Computed properties of Cd3AlGa2As3Se3 (Cm)

Cd3AlGa2As3Se3 was derived from CdAlAsSe (R3m; itself a constructed crystal) by replacing 66.7% of the Al by Ga in an ordered pattern.

Method
We optimised the atoms and lattice with plane-wave r2SCAN in VASP, keeping the symmetry. For comparison we relaxed it with the hybrid HSE06 (VASP) and PBEsol (VASP).

Computing times, on virtual CPUs of a shared Intel Xeon server
Method | k-points | One run
r2SCAN (VASP) | 4×4×4 | 5.3 min on 2 CPUs
PBEsol (VASP) | 4×4×4 | 4.3 min on 1 CPU
HSE06 (VASP) | 2×2×2 | 2.4 min on 12 CPUs
One run is the wall time to compute the 12-atom cell from scratch, at fixed geometry with those k-points, plus any analysis of its bands, orbitals and charges, which differs between methods. Semilocal runs correct the energies, forces and stresses of HSE06 (VASP) for a coarse k-mesh, and a single run's time leaves them out.

The HSE06 k-mesh is coarse, which can put its gap about 0.05 eV off.

Properties
Band gap (eV): r2SCAN gives 0.96, HSE06 gives 1.36, PBEsol gives 0.47
Formation energy (eV/atom): r2SCAN gives −0.597, HSE06 gives −0.603, PBEsol gives −0.430
Volume per atom (Å³): r2SCAN gives 25.48, HSE06 gives 25.58, PBEsol gives 25.19
Bulk modulus (GPa): r2SCAN gives 61, PBEsol gives 60
Harmonic-mean electron mass (m_e): r2SCAN gives 0.073, HSE06 gives 0.083, PBEsol gives 0.041
Harmonic-mean hole mass (m_e): r2SCAN gives 0.17, HSE06 gives 0.18, PBEsol gives 0.10

In r2SCAN the gap is direct in this ordered cell; the valence edge is mainly As p and Se p; the conduction edge is mainly As s and Ga s.

Stability
At 0 K, PBEsol finds no imaginary vibration at the zone centre.

Structure
data_Cd3AlGa2As3Se3
_symmetry_space_group_name_H-M 'Cm'
_symmetry_Int_Tables_number 8
_cell_length_a 7.132
_cell_length_b 12.353
_cell_length_c 7.338
_cell_angle_alpha 90
_cell_angle_beta 108.9
_cell_angle_gamma 90
loop_
_atom_site_label
_atom_site_fract_x
_atom_site_fract_y
_atom_site_fract_z
Ga1 0.007 0.1667 0.5206
Al1 0.5042 0 0.5123
As1 0.3753 0.1659 0.6236
As2 0.8732 0 0.6233
Se1 0.3888 0.3332 0.1661
Se2 0.3879 0 0.1652
Cd1 0.9974 0 0.9988
Cd2 0.0006 0.3327 0.9991